Relaxed point defects in Be2GeSiN4 (I-4)

Each is one defect in a periodic cell, named by the atoms that it adds and removes. Nearby atoms may have rearranged, and its site needn't be the most stable one. Unless it was free, the lattice is the bulk crystal's, which may come from another functional.

One Be vacancy (Be23Ge12N48Si12, charge +3, atomic moments summing to 0.7 μB), loosely relaxed in r2SCAN:
95
Lattice="-6.1724 -6.1724 -4.1333 6.1724 -6.1724 -4.1333 4.1149 -4.1149 8.2666" pbc="T T T"
Be 0.072 -10.257 -6.17
N 1.067 -11.272 -5.204
N -1.065 -9.321 -5.227
N 3.044 -9.285 -5.216
Be 2.031 -14.365 -4.152
Be -2.048 -10.294 -4.148
Be 2.048 -10.281 -4.114
Ge 4.077 -8.28 -4.065
Ge 0.004 -8.231 -4.132
N 6.092 -6.283 -4.009
N 5.251 -5.394 -3.154
N -1.074 -11.253 -3.055
N 3.051 -11.267 -3.054
N 1.056 -9.32 -3.054
N 3.026 -7.165 -3.053
N -1.072 -7.14 -3.075
N -3.136 -5.197 -3.146
N 1.059 -5.198 -3.063
N 5.175 -9.347 -3.044
Be 2.032 -12.321 -2.085
Si -0.009 -10.283 -2.068
Be -2.063 -8.213 -2.09
Be 2.027 -8.246 -2.053
Si -0.004 -6.174 -2.084
Si -4.144 -6.106 -2.08
Be 2.08 -4.153 -2.091
Be -2.061 -4.075 -2.085
Si 4.113 -10.311 -2.047
Be 6.106 -8.289 -2.022
Si 4.084 -6.267 -2.034
N 0.97 -11.345 -1.071
N 5.103 -11.349 -1.061
N -0.978 -9.212 -1.083
N 3.146 -9.228 -1.077
N 5.094 -7.26 -1.058
N -3.192 -7.213 -1.128
N 0.966 -7.226 -1.081
N -0.991 -5.101 -1.114
N 3.177 -5.127 -1.106
N 0.987 -3.136 -1.084
N 3.166 -13.333 -1.045
Be 0.029 -12.373 -0.031
Be 4.13 -12.315 0.025
Ge -2.041 -10.274 -0.009
Ge 2.078 -10.287 -0.015
Ge 6.177 -10.276 0.016
Be 0.004 -8.221 -0.024
Be 4.106 -8.246 0.026
Ge 2.06 -6.175 -0.007
Ge 6.159 -6.169 0.016
Ge -2.084 -6.143 -0.049
Be -0.001 -4.132 -0.008
Ge 2.062 -2.071 -0.049
N -0.981 -7.217 1.034
N 0.845 -0.929 1.009
N 1.048 -13.366 1.066
N 5.106 -13.314 1.074
N 3.124 -11.364 1.081
N 7.263 -11.351 1.103
N -0.976 -11.341 1.106
N -3.056 -9.205 1.139
N 0.991 -9.206 1.082
N 5.11 -9.2 1.089
N 3.116 -7.253 1.075
N 7.233 -7.255 1.083
N 1.01 -5.071 1.059
N 3.097 -3.107 1.064
Be 0.219 -10.461 1.871
Si 2.102 -12.378 2.048
Si -2.063 -8.098 2.015
Si 6.183 -12.336 2.064
Be 4.117 -10.276 2.081
Be 8.209 -10.218 2.072
Si 2.066 -8.219 2.069
Si 6.157 -8.221 2.069
Be 4.109 -6.164 2.069
Be 0.021 -6.134 2.05
Si 2.056 -4.103 2.062
N 1.098 -11.3 3.027
N 1.081 -7.147 3.035
N 5.2 -11.292 3.051
N 3.026 -9.267 3.074
N 7.143 -9.294 3.052
N 5.199 -7.159 3.069
N 3.027 -5.155 3.066
N 1.087 -3.04 3.056
Ge -0.083 -8.201 4.035
Be 2.06 -10.276 4.114
Be 6.153 -10.292 4.128
Ge 8.245 -8.26 4.089
Ge 4.113 -8.209 4.15
Be 2.059 -6.145 4.152
N 3.064 -7.079 5.25
Si 4.18 -6.168 6.222
N 3.236 -5.048 7.387

One Be vacancy (Be23Ge12N48Si12, charge +2), loosely relaxed in r2SCAN:
95
Lattice="-6.1724 -6.1724 -4.1333 6.1724 -6.1724 -4.1333 4.1149 -4.1149 8.2666" pbc="T T T"
Be 0.07 -10.264 -6.19
N 1.064 -11.277 -5.21
N -1.068 -9.319 -5.228
N 3.032 -9.296 -5.222
Be 2.057 -14.368 -4.128
Be -2.047 -10.293 -4.149
Be 2.046 -10.288 -4.12
Ge 4.069 -8.293 -4.075
Ge 0.004 -8.23 -4.137
Be 2.043 -6.182 -4.141
N 6.101 -6.283 -4.027
N -3.162 -5.187 -3.174
N -1.07 -11.253 -3.056
N 3.047 -11.265 -3.055
N 1.053 -9.319 -3.056
N 3.025 -7.172 -3.051
N -1.073 -7.136 -3.079
N 5.234 -5.391 -3.14
N 1.059 -5.199 -3.065
N 5.17 -9.351 -3.043
Be 2.048 -12.335 -2.071
Si -0.009 -10.281 -2.066
Be -2.063 -8.207 -2.089
Be 2.029 -8.243 -2.056
Si -0.008 -6.17 -2.083
Si -4.145 -6.107 -2.097
Be -2.089 -4.09 -2.112
Be 2.079 -4.149 -2.091
Si 4.112 -10.315 -2.048
Be 6.116 -8.285 -2.025
Si 4.085 -6.266 -2.038
N 3.16 -13.318 -1.053
N 0.967 -11.341 -1.069
N 5.104 -11.346 -1.059
N -0.976 -9.208 -1.081
N 3.145 -9.23 -1.076
N 5.088 -7.263 -1.054
N -3.189 -7.208 -1.129
N 0.968 -7.222 -1.083
N -0.999 -5.098 -1.122
N 3.175 -5.127 -1.106
N 0.984 -3.135 -1.085
Ge 2.085 -14.424 -0.046
Be 0.028 -12.369 -0.026
Be 4.125 -12.32 0.028
Ge -2.043 -10.26 0.009
Ge 2.073 -10.283 -0.01
Ge 6.183 -10.28 0.02
Be 0.001 -8.207 -0.019
Be 4.108 -8.244 0.025
Ge 2.061 -6.172 -0.005
Ge 6.163 -6.173 0.014
Ge -2.08 -6.147 -0.041
Be -0.006 -4.131 -0.011
Ge 2.053 -2.067 -0.039
N -0.976 -7.201 1.028
N 0.842 -0.965 1.038
N 1.045 -13.364 1.067
N 5.108 -13.319 1.06
N 3.119 -11.359 1.086
N 7.266 -11.352 1.105
N -0.976 -11.343 1.11
N 0.994 -9.199 1.084
N 5.113 -9.2 1.091
N 3.121 -7.251 1.074
N 7.234 -7.255 1.085
N 1.017 -5.061 1.057
N 3.102 -3.107 1.064
N -3.027 -9.187 1.168
Be 0.205 -10.442 1.886
Si 2.096 -12.375 2.05
Si 6.176 -12.35 2.048
Be 0.034 -6.132 2.049
Be 4.118 -10.276 2.081
Be 8.23 -10.222 2.083
Si 2.062 -8.203 2.078
Si 6.164 -8.223 2.072
Si -1.966 -8.122 2.095
Be 4.113 -6.159 2.072
Si 2.063 -4.101 2.068
N 1.091 -11.3 3.03
N 5.203 -11.294 3.048
N 1.098 -7.132 3.044
N 3.027 -9.265 3.07
N 7.147 -9.293 3.058
N 5.202 -7.16 3.069
N 3.039 -5.145 3.069
N 1.096 -3.042 3.068
Ge -0.154 -8.224 3.935
Be 2.044 -10.264 4.113
Ge 4.112 -8.209 4.15
Be 2.054 -6.153 4.138
N 3.062 -7.083 5.244
Si 4.166 -6.168 6.222
N 3.206 -5.078 7.378

One Be vacancy (Be23Ge12N48Si12, atomic moments summing to 1.4 μB), loosely relaxed in r2SCAN:
95
Lattice="-6.1724 -6.1724 -4.1333 6.1724 -6.1724 -4.1333 4.1149 -4.1149 8.2666" pbc="T T T"
N 3.032 -9.287 -5.208
N 1.19 -11.355 -5.145
N -1.187 -9.223 -5.15
Ge 0.015 -12.325 -4.147
Be -2.049 -10.283 -4.143
Be 2.05 -10.291 -4.141
Ge -0.018 -8.251 -4.149
Ge -4.103 -8.23 -4.134
Ge 4.121 -8.234 -4.127
Be -6.144 -6.198 -4.144
Be -2.054 -6.177 -4.135
Be 2.051 -6.17 -4.125
N 5.076 -5.352 -3.184
N -1.06 -11.26 -3.061
N 1.058 -9.318 -3.061
N 5.18 -9.314 -3.053
N -5.166 -7.151 -3.055
N 3.046 -7.155 -3.057
N -1.055 -7.14 -3.053
N -3.047 -5.206 -3.05
N 1.061 -5.199 -3.054
N 3.066 -11.26 -3.046
Be 2.053 -12.342 -2.072
Si -0.001 -10.29 -2.074
Si 4.115 -10.282 -2.067
Be -2.044 -8.236 -2.069
Be 2.041 -8.241 -2.065
Be 6.18 -8.227 -2.065
Si -4.103 -6.189 -2.056
Si -0.002 -6.174 -2.067
Be -2.055 -4.117 -2.064
Be 2.057 -4.115 -2.065
Si 4.089 -6.206 -2.027
N 3.144 -13.337 -1.072
N 0.97 -11.349 -1.079
N 5.095 -11.336 -1.078
N -0.966 -9.232 -1.077
N 3.141 -9.225 -1.076
N -3.115 -7.259 -1.079
N 0.97 -7.232 -1.073
N 5.091 -7.238 -1.066
N -0.969 -5.11 -1.072
N 3.14 -5.118 -1.074
N 0.976 -3.118 -1.076
Ge 2.041 -14.37 -0.003
Be 4.087 -12.317 -0.013
Ge -2.057 -10.285 -0.003
Ge 2.049 -10.284 -0.002
Ge 6.176 -10.278 0.003
Be -4.11 -8.226 0.003
Be -0.002 -8.229 0
Be 4.117 -8.231 0.006
Ge -2.059 -6.174 -0.001
Ge 2.051 -6.173 0.007
Be 0.002 -4.115 0.001
N 5.217 -13.164 0.945
N 0.99 -13.309 1.079
N 3.108 -11.366 1.074
N 7.245 -11.362 1.077
N -3.115 -9.2 1.083
N 0.993 -9.196 1.075
N 5.11 -9.205 1.082
N -0.997 -7.258 1.083
N 3.118 -7.258 1.078
N 7.231 -7.264 1.083
N 0.995 -5.086 1.082
N 3.112 -3.146 1.086
Si 2.049 -12.331 2.077
Si 6.201 -12.31 2.105
Be -0.007 -10.282 2.064
Be 4.112 -10.289 2.066
Be 8.242 -10.275 2.076
Si -2.057 -8.226 2.069
Si 2.062 -8.233 2.063
Si 6.17 -8.225 2.064
Be 0.001 -6.173 2.069
Be 4.118 -6.169 2.063
Si 2.056 -4.112 2.069
N 1.06 -11.254 3.048
N 5.198 -11.282 3.065
N -1.091 -9.289 3.061
N 3.03 -9.291 3.056
N 7.14 -9.289 3.06
N 1.091 -7.173 3.057
N 5.199 -7.17 3.057
N 3.028 -5.175 3.057
N 1.087 -3.052 3.062
Ge 0.021 -8.265 4.126
Ge 4.116 -8.233 4.133
Be 2.063 -6.174 4.133
Be 6.167 -6.168 4.128
N 3.056 -7.146 5.209
N 5.171 -5.2 5.207
Si 4.122 -6.179 6.195
N 3.142 -5.122 7.183

One Be vacancy (Be45Ge23N92Si23, charge -2), relaxed in r2SCAN:
183
Lattice="4.1149 -8.2298 -8.2666 10.2873 6.1724 4.1333 6.1724 -10.2873 4.1333" pbc="T T T"
N 5.118 -9.207 -7.182
Si 6.171 -8.224 -6.179
Be 8.213 -6.176 -6.202
N 9.318 -11.29 -5.21
N 7.176 -9.328 -5.225
N 9.313 -7.176 -5.206
N 7.15 -5.17 -5.218
N 11.254 -5.178 -5.21
N 5.331 -7.242 -5.11
N 2.898 -5.102 -5.111
Ge 4.095 -4.15 -4.169
Be 10.306 -14.406 -4.122
Ge 8.232 -12.349 -4.126
Be 6.173 -10.279 -4.135
Be 10.285 -10.295 -4.131
Ge 8.215 -8.241 -4.136
Ge 12.337 -8.231 -4.129
Be 6.168 -6.192 -4.144
Be 10.279 -6.173 -4.133
Ge 8.225 -4.119 -4.14
Ge 12.334 -4.102 -4.131
Be 14.383 -2.054 -4.122
N 11.358 -15.244 -3.156
N 13.331 -1.216 -3.157
N 7.167 -11.255 -3.058
N 11.289 -11.262 -3.059
N 5.165 -9.322 -3.052
N 9.291 -9.318 -3.053
N 13.401 -9.316 -3.056
N 11.28 -7.144 -3.052
N 15.399 -7.144 -3.059
N 5.176 -5.197 -3.055
N 9.284 -5.205 -3.054
N 13.398 -5.2 -3.06
N 3.062 -3.023 -3.053
N 7.173 -3.03 -3.056
N 9.284 -13.425 -3.049
N 13.443 -13.398 -3.044
N 7.189 -7.154 -3.033
N 11.247 -3.062 -3.042
Si 12.34 -14.404 -2.088
Be 10.289 -12.362 -2.064
Be 14.41 -12.339 -2.069
Si 8.229 -10.291 -2.065
Si 12.344 -10.293 -2.066
Si 16.467 -10.285 -2.063
Be 6.166 -8.237 -2.073
Be 10.284 -8.233 -2.063
Be 14.403 -8.229 -2.067
Si 4.115 -6.174 -2.081
Si 8.234 -6.179 -2.06
Si 12.342 -6.167 -2.067
Si 16.46 -6.17 -2.068
Be 6.165 -4.122 -2.076
Be 10.279 -4.121 -2.069
Be 14.399 -4.099 -2.066
Si 4.11 -2.062 -2.071
Si 8.232 -2.059 -2.069
Si 12.351 -2.056 -2.089
Si 8.231 -14.408 -2.046
N 11.377 -13.343 -1.072
N 15.491 -13.342 -1.074
N 9.203 -11.348 -1.076
N 13.318 -11.344 -1.073
N 17.425 -11.337 -1.081
N 7.259 -9.234 -1.071
N 11.375 -9.231 -1.075
N 15.485 -9.222 -1.079
N 5.084 -7.233 -1.077
N 9.208 -7.234 -1.065
N 13.314 -7.23 -1.079
N 17.431 -7.228 -1.078
N 3.145 -5.114 -1.08
N 7.26 -5.116 -1.073
N 11.372 -5.115 -1.073
N 15.486 -5.114 -1.079
N 5.088 -3.116 -1.078
N 9.194 -3.119 -1.072
N 13.313 -3.117 -1.073
N 3.146 -0.997 -1.074
N 7.261 -0.995 -1.08
N 11.366 -1.003 -1.086
Be 8.227 -12.353 0
Be 12.337 -12.357 -0.003
Be 16.469 -12.347 0.001
Ge 6.168 -10.291 0.005
Ge 10.286 -10.292 0.002
Ge 14.407 -10.287 -0.001
Ge 18.551 -10.306 0.035
Be 8.228 -8.233 0.006
Be 12.345 -8.23 0
Be 16.47 -8.235 0.004
Ge 6.171 -6.177 0
Ge 10.293 -6.173 0.007
Ge 14.4 -6.167 -0.001
Be 4.115 -4.118 -0.005
Be 8.228 -4.115 0
Be 12.352 -4.102 -0.004
Ge 2.054 -2.05 0.005
Ge 6.171 -2.054 -0.007
Ge 10.293 -2.054 -0.008
Ge 14.422 -2.023 -0.036
Be 4.102 0.007 0.004
Be 8.233 0.001 -0.002
Be 12.349 0.018 -0.012
N 7.229 -11.376 1.08
N 11.35 -11.371 1.079
N 15.461 -11.373 1.076
N 9.23 -9.204 1.076
N 13.344 -9.2 1.075
N 17.456 -9.197 1.072
N 7.231 -7.261 1.077
N 11.353 -7.264 1.078
N 15.456 -7.255 1.074
N 5.114 -5.084 1.073
N 9.23 -5.085 1.076
N 13.338 -5.088 1.079
N 3.118 -3.151 1.069
N 7.231 -3.136 1.069
N 11.344 -3.141 1.076
N 5.115 -0.972 1.073
N 9.224 -0.975 1.077
N 13.341 -0.977 1.078
N 3.118 0.969 1.073
N 7.229 0.969 1.077
N 11.324 0.975 1.097
Be 8.224 -10.282 2.078
Be 12.344 -10.287 2.065
Be 16.475 -10.285 2.063
Si 6.171 -8.23 2.081
Si 10.283 -8.23 2.072
Si 14.405 -8.229 2.067
Be 4.121 -6.178 2.075
Be 8.233 -6.179 2.076
Be 12.345 -6.172 2.068
Be 16.451 -6.164 2.071
Si 6.175 -4.11 2.061
Si 10.288 -4.112 2.066
Si 14.401 -4.107 2.064
Be 4.119 -2.066 2.068
Be 8.23 -2.06 2.065
Be 12.352 -2.051 2.058
Si 6.166 -0.002 2.068
Si 10.278 0.002 2.07
Be 8.227 2.059 2.067
Be 12.349 2.062 2.058
N 17.512 -7.133 3.041
N 7.151 -5.156 3.033
N 7.148 -9.29 3.056
N 11.263 -9.293 3.054
N 15.374 -9.289 3.056
N 5.196 -7.168 3.055
N 9.324 -7.178 3.052
N 13.43 -7.173 3.058
N 11.261 -5.172 3.054
N 15.361 -5.171 3.062
N 9.315 -3.053 3.056
N 13.426 -3.053 3.059
N 7.141 -1.061 3.058
N 11.253 -1.057 3.058
N 9.305 1.058 3.064
N 11.259 3.054 3.059
Ge 12.341 -8.231 4.134
Ge 16.473 -8.226 4.125
Be 10.279 -6.171 4.134
Be 14.401 -6.173 4.136
Ge 8.237 -4.129 4.137
Ge 12.342 -4.111 4.136
Be 10.288 -2.058 4.133
Be 14.403 -2.056 4.134
Ge 12.347 0.001 4.128
Be 10.284 2.062 4.134
Ge 8.196 -8.21 4.169
N 15.396 -7.153 5.205
N 11.286 -7.146 5.209
N 13.398 -5.203 5.208
N 11.286 -3.017 5.208
N 15.399 -3.027 5.211
N 13.404 -1.081 5.207
Si 12.34 -6.173 6.202
Si 16.455 -6.183 6.196
Be 14.397 -4.11 6.209
N 15.481 -5.134 7.168

One Be vacancy (Be45Ge23N92Si23, charge -1, atomic moments summing to 0.7 μB), relaxed in r2SCAN:
183
Lattice="4.1149 -8.2298 -8.2666 10.2873 6.1724 4.1333 6.1724 -10.2873 4.1333" pbc="T T T"
N 5.123 -9.211 -7.188
Si 6.188 -8.241 -6.198
Be 8.225 -6.174 -6.2
N 9.321 -11.287 -5.213
N 7.173 -9.322 -5.22
N 9.315 -7.175 -5.209
N 7.155 -5.166 -5.213
N 11.255 -5.177 -5.211
N 5.332 -7.249 -5.124
N 2.899 -5.096 -5.123
Ge 4.108 -4.135 -4.163
Be 10.293 -14.397 -4.123
Ge 8.229 -12.34 -4.134
Be 6.172 -10.284 -4.135
Be 10.288 -10.291 -4.131
Ge 8.226 -8.239 -4.136
Ge 12.341 -8.231 -4.131
Be 6.179 -6.176 -4.143
Be 10.283 -6.174 -4.134
Ge 8.235 -4.115 -4.132
Ge 12.337 -4.111 -4.131
Be 14.402 -2.063 -4.124
N 11.365 -15.244 -3.143
N 9.282 -13.421 -3.054
N 7.168 -11.255 -3.058
N 11.288 -11.26 -3.057
N 5.168 -9.318 -3.057
N 9.291 -9.319 -3.054
N 13.402 -9.316 -3.055
N 11.282 -7.145 -3.054
N 15.4 -7.144 -3.059
N 5.176 -5.2 -3.064
N 9.287 -5.208 -3.054
N 13.401 -5.201 -3.058
N 3.061 -3.028 -3.058
N 7.174 -3.029 -3.057
N 13.326 -1.217 -3.146
N 13.439 -13.401 -3.049
N 7.183 -7.153 -3.044
N 11.253 -3.057 -3.048
Si 8.217 -14.389 -2.062
Si 12.358 -14.389 -2.072
Be 10.29 -12.351 -2.065
Be 14.415 -12.333 -2.065
Si 8.228 -10.289 -2.064
Si 12.345 -10.291 -2.064
Si 16.466 -10.283 -2.061
Be 6.168 -8.235 -2.071
Be 10.286 -8.233 -2.064
Be 14.402 -8.229 -2.068
Si 4.116 -6.174 -2.081
Si 8.232 -6.178 -2.061
Si 12.343 -6.17 -2.067
Si 16.461 -6.171 -2.07
Be 6.169 -4.118 -2.074
Be 10.277 -4.125 -2.064
Be 14.401 -4.109 -2.068
Si 4.114 -2.06 -2.073
Si 8.232 -2.058 -2.068
Si 12.334 -2.072 -2.071
N 11.379 -13.338 -1.073
N 15.492 -13.34 -1.075
N 9.203 -11.347 -1.076
N 13.322 -11.343 -1.073
N 17.431 -11.339 -1.076
N 7.258 -9.23 -1.073
N 11.375 -9.229 -1.075
N 15.486 -9.221 -1.078
N 5.085 -7.232 -1.079
N 9.205 -7.236 -1.07
N 13.315 -7.231 -1.078
N 17.431 -7.229 -1.078
N 3.147 -5.115 -1.083
N 7.258 -5.115 -1.076
N 11.37 -5.117 -1.073
N 15.487 -5.114 -1.08
N 5.088 -3.118 -1.081
N 9.196 -3.12 -1.073
N 13.312 -3.122 -1.073
N 3.148 -0.999 -1.076
N 7.261 -0.996 -1.08
N 11.365 -1.007 -1.08
Be 8.228 -12.346 0.001
Be 12.343 -12.347 0
Be 16.465 -12.345 0.001
Ge 6.169 -10.288 0.004
Ge 10.287 -10.29 0.002
Ge 14.408 -10.285 0.002
Ge 18.538 -10.294 0.028
Be 8.228 -8.232 0.006
Be 12.346 -8.23 0.001
Be 16.462 -8.229 0
Ge 6.174 -6.177 -0.001
Ge 10.288 -6.175 0.006
Ge 14.399 -6.167 -0.001
Be 4.117 -4.119 -0.006
Be 8.227 -4.116 0
Be 12.347 -4.113 0.001
Ge 2.059 -2.061 -0.004
Ge 6.175 -2.057 -0.007
Ge 10.284 -2.058 0
Ge 14.412 -2.038 -0.029
Be 4.114 0.002 -0.002
Be 8.232 0.001 -0.002
Be 12.341 0.003 -0.011
N 7.231 -11.372 1.08
N 11.351 -11.371 1.078
N 15.463 -11.373 1.077
N 9.229 -9.203 1.078
N 13.345 -9.199 1.076
N 17.453 -9.196 1.073
N 7.231 -7.261 1.081
N 11.35 -7.262 1.078
N 15.458 -7.253 1.074
N 5.115 -5.088 1.073
N 9.229 -5.085 1.078
N 13.338 -5.087 1.079
N 3.121 -3.15 1.07
N 7.233 -3.14 1.072
N 11.344 -3.143 1.076
N 5.117 -0.975 1.072
N 9.224 -0.972 1.079
N 13.343 -0.976 1.07
N 3.124 0.968 1.071
N 7.232 0.97 1.075
N 11.331 0.975 1.087
Be 8.229 -10.284 2.075
Be 12.347 -10.286 2.065
Be 16.466 -10.286 2.065
Si 6.172 -8.23 2.08
Si 10.285 -8.23 2.072
Si 14.405 -8.228 2.066
Be 4.118 -6.174 2.072
Be 8.233 -6.177 2.073
Be 12.346 -6.173 2.068
Be 16.449 -6.16 2.067
Si 6.175 -4.114 2.062
Si 10.288 -4.114 2.069
Si 14.4 -4.109 2.063
Be 4.125 -2.068 2.062
Be 8.229 -2.058 2.067
Be 12.348 -2.054 2.06
Si 6.171 -0.001 2.065
Si 10.282 0.001 2.07
Be 8.227 2.058 2.067
Be 12.348 2.059 2.059
N 17.517 -7.137 3.049
N 7.152 -5.161 3.045
N 7.148 -9.288 3.063
N 11.264 -9.292 3.054
N 15.375 -9.288 3.056
N 5.199 -7.168 3.063
N 9.321 -7.175 3.056
N 13.432 -7.171 3.058
N 11.262 -5.173 3.055
N 15.364 -5.169 3.06
N 9.316 -3.052 3.056
N 13.428 -3.052 3.057
N 7.142 -1.06 3.057
N 11.258 -1.058 3.056
N 9.309 1.059 3.06
N 11.258 3.052 3.054
Ge 12.344 -8.23 4.134
Ge 16.464 -8.224 4.128
Be 10.287 -6.171 4.134
Be 14.401 -6.171 4.135
Ge 8.238 -4.12 4.137
Ge 12.344 -4.112 4.135
Be 10.288 -2.055 4.133
Be 14.403 -2.056 4.134
Ge 12.346 0.003 4.129
Be 10.285 2.058 4.133
Ge 8.212 -8.22 4.161
N 11.286 -7.145 5.21
N 15.395 -7.147 5.209
N 13.402 -5.2 5.209
N 11.29 -3.018 5.209
N 15.4 -3.025 5.214
N 13.406 -1.081 5.209
Si 12.344 -6.172 6.2
Si 16.458 -6.178 6.196
Be 14.4 -4.11 6.206
N 15.483 -5.127 7.18

One Be vacancy (Be23Ge12N48Si12, charge +2), loosely relaxed in HSE06:
95
Lattice="-6.1724 -6.1724 -4.1333 6.1724 -6.1724 -4.1333 4.1149 -4.1149 8.2666" pbc="T T T"
N -0.823 -11.317 -7.141
N 0.119 -10.414 -6.261
N 1.013 -11.26 -5.387
N 3.034 -9.289 -5.185
Ge -0.204 -8.24 -4.269
Be 2.047 -10.216 -4.128
Ge 4.139 -8.225 -4.124
Be -2.044 -6.151 -4.115
Be 2.055 -6.161 -4.119
N 0.973 -9.286 -3.153
N 1.063 -13.39 -3.075
N -1.057 -11.247 -3.064
N 3.024 -11.239 -3.084
N 5.176 -9.323 -3.051
N -5.162 -7.173 -3.086
N 3.117 -7.081 -3.066
N -3.04 -5.194 -3.064
N 1.076 -5.19 -3.051
N -1.084 -7.129 -3.045
Be 2.048 -12.312 -2.082
Si 4.1 -10.287 -2.072
Si -0.004 -10.247 -2.076
Be 6.181 -8.255 -2.069
Be -2.053 -8.215 -2.058
Be 2.033 -8.198 -2.102
Si -4.078 -6.216 -2.143
Si -0.001 -6.172 -2.082
Be -2.04 -4.109 -2.06
Be 2.073 -4.105 -2.05
Si 4.148 -6.164 -2.021
N 3.146 -13.329 -1.084
N 5.065 -11.361 -1.061
N 0.972 -11.319 -1.086
N -0.985 -9.217 -1.074
N 3.132 -9.211 -1.098
N -3.174 -7.208 -1.067
N 0.98 -7.23 -1.093
N 5.107 -7.234 -1.073
N -0.97 -5.111 -1.079
N 0.978 -3.125 -1.086
N 3.183 -5.094 -1.042
Ge 2.091 -14.348 0.022
Be 0.014 -12.309 0.01
Be 4.053 -12.332 -0.025
Ge 2.055 -10.263 -0.01
Ge 6.15 -10.295 0.013
Be -0.007 -8.223 -0.004
Be 4.113 -8.231 0.009
Be 8.219 -8.23 -0.003
Ge -2.062 -6.154 -0.009
Ge 2.039 -6.191 0.008
Ge 6.151 -6.167 -0.002
Be -0.001 -4.123 -0.005
Ge 2.064 -2.081 -0.024
Be 3.954 -4.276 0.21
N 7.162 -11.432 1.08
N 3.145 -11.346 1.067
N 1.001 -9.194 1.076
N 5.133 -9.182 1.09
N 3.119 -7.253 1.082
N -1.014 -7.249 1.065
N 0.994 -5.094 1.077
N 3.105 -3.152 1.091
N 5.042 -13.539 1.175
N 1.104 -13.308 1.18
Be -0.006 -10.282 2.044
Si -2.068 -8.228 2.043
Si 6.145 -12.365 2.136
Si 2.121 -12.239 2.146
Be 4.139 -10.257 2.071
Be 8.231 -10.289 2.083
Si 2.062 -8.231 2.071
Si 6.192 -8.207 2.079
Be -0.017 -6.177 2.064
Be 4.104 -6.192 2.101
Si 2.032 -4.129 2.092
N -1.091 -9.293 3.031
N 5.171 -11.292 3.064
N 1.065 -11.243 3.079
N 3.041 -9.277 3.065
N 7.183 -9.261 3.089
N 1.069 -7.171 3.062
N 5.225 -7.158 3.081
N 3.023 -5.18 3.069
N 1.071 -3.067 3.073
Be -1.996 -10.318 4.087
Ge 0.027 -8.286 4.09
Ge 4.126 -8.223 4.144
Be 2.044 -6.187 4.148
Ge 4.112 -4.116 4.133
N 3.056 -7.141 5.214
N 5.181 -5.199 5.206
N 3.039 -3.037 5.205
Si 4.121 -6.173 6.194
N 3.151 -5.108 7.195

One Be vacancy (Be23Ge12N48Si12, charge -1, atomic moments summing to 0.7 μB), relaxed in HSE06:
95
Lattice="-6.1724 -6.1724 -4.1333 6.1724 -6.1724 -4.1333 4.1149 -4.1149 8.2666" pbc="T T T"
N 3.034 -9.284 -5.219
N 1.19 -11.365 -5.128
N -1.217 -9.233 -5.126
Be 2.051 -10.304 -4.152
Ge -0.023 -8.266 -4.172
Ge 0.028 -12.32 -4.147
Be -2.059 -10.271 -4.131
Ge -4.097 -8.223 -4.131
Ge 4.11 -8.236 -4.147
Be -2.063 -6.17 -4.129
Be 2.044 -6.181 -4.138
N 5.047 -5.373 -3.209
N -1.058 -11.268 -3.055
N 1.053 -9.317 -3.064
N 5.175 -9.299 -3.065
N 3.044 -7.162 -3.061
N -5.161 -7.147 -3.055
N -1.047 -7.145 -3.06
N -3.052 -5.199 -3.057
N 1.058 -5.199 -3.056
N 3.077 -11.258 -3.044
Be 2.06 -12.341 -2.074
Si 0.002 -10.292 -2.076
Si 4.124 -10.276 -2.069
Be -2.042 -8.232 -2.069
Be 2.036 -8.248 -2.07
Be 6.181 -8.222 -2.068
Si -0.005 -6.177 -2.072
Be -2.065 -4.119 -2.067
Be 2.057 -4.116 -2.066
Si -4.104 -6.17 -2.044
Si 4.074 -6.219 -2.021
N 3.146 -13.335 -1.077
N 0.976 -11.346 -1.076
N 5.101 -11.317 -1.09
N -0.962 -9.236 -1.073
N 3.14 -9.227 -1.075
N -3.104 -7.26 -1.083
N 0.971 -7.23 -1.073
N 5.093 -7.233 -1.063
N -0.967 -5.114 -1.071
N 3.131 -5.126 -1.072
N 0.982 -3.113 -1.074
Ge 2.038 -14.355 -0.015
Be -0.003 -12.339 -0.003
Be 4.142 -12.333 0.009
Ge -2.057 -10.281 -0.002
Ge 2.06 -10.291 0.003
Ge 6.182 -10.293 0.011
Be -4.107 -8.223 0.002
Be 0.001 -8.231 0.002
Be 4.118 -8.234 0.008
Ge -2.06 -6.174 -0.001
Ge 2.047 -6.175 0.013
Be 0.002 -4.11 -0.001
N 5.185 -13.197 0.971
N 0.991 -13.309 1.079
N 3.108 -11.367 1.08
N 7.268 -11.339 1.091
N -3.103 -9.194 1.08
N 1.002 -9.198 1.07
N 5.113 -9.208 1.079
N -0.994 -7.253 1.08
N 3.118 -7.259 1.073
N 7.227 -7.267 1.087
N 0.998 -5.083 1.08
N 3.101 -3.143 1.094
Si 6.167 -12.347 2.041
Si 2.056 -12.338 2.092
Be -0.003 -10.271 2.073
Be 4.116 -10.3 2.07
Be 8.24 -10.276 2.064
Si -2.048 -8.224 2.075
Si 2.059 -8.231 2.069
Si 6.169 -8.229 2.063
Be 0.004 -6.172 2.078
Be 4.12 -6.168 2.062
Si 2.051 -4.108 2.075
N 1.054 -11.251 3.047
N 5.2 -11.292 3.058
N -1.078 -9.277 3.064
N 3.034 -9.289 3.056
N 7.142 -9.284 3.064
N 1.1 -7.175 3.051
N 5.197 -7.174 3.06
N 3.032 -5.168 3.058
N 1.082 -3.052 3.067
Be -2.009 -10.315 4.108
Ge 4.114 -8.234 4.132
Be 2.057 -6.168 4.135
Ge -0.011 -8.204 4.164
N 3.063 -7.147 5.208
N 5.171 -5.195 5.204
Si 4.124 -6.177 6.194
N 3.147 -5.12 7.185
